Relaxed crystal structures

Hf5Zr3N2 (C2/m), relaxed in r2SCAN:
{"group": "C2/m", "cell": {"a": 11.358, "b": 6.443, "c": 10.257, "beta": 90}, "sites": [["Hf", "8j", 0.4228, 0.2499, 0.1237], ["Hf", "4i", 0.164, 0, 0.126], ["Zr", "4i", 0.666, 0, 0.1262], ["Hf", "4i", 0.3258, 0, 0.375], ["Hf", "4i", 0.8267, 0, 0.3769], ["Zr", "8j", 0.0846, 0.25, 0.3723], ["N", "2a", 0, 0, 0], ["N", "2b", 0, 0.5, 0], ["N", "4f", 0.25, 0.25, 0.5]]}

Hf3TiN (C2/m), relaxed in r2SCAN:
{"group": "C2/m", "cell": {"a": 10.997, "b": 6.324, "c": 10.056, "beta": 90.29}, "sites": [["Hf", "8j", 0.4176, 0.2496, 0.1257], ["Hf", "4i", 0.167, 0, 0.1266], ["Ti", "4i", 0.6579, 0, 0.1316], ["Hf", "4i", 0.3299, 0, 0.3763], ["Ti", "4i", 0.8213, 0, 0.3784], ["Hf", "8j", 0.0854, 0.2471, 0.3706], ["N", "2a", 0, 0, 0], ["N", "2b", 0, 0.5, 0], ["N", "4f", 0.25, 0.25, 0.5]]}

HfTi2 (P6/mmm), relaxed in revTPSS:
{"group": "P6/mmm", "cell": {"a": 4.656, "c": 2.95}, "sites": [["Hf", "1a", 0, 0, 0], ["Ti", "2d", "1/3", "2/3", 0.5]]}
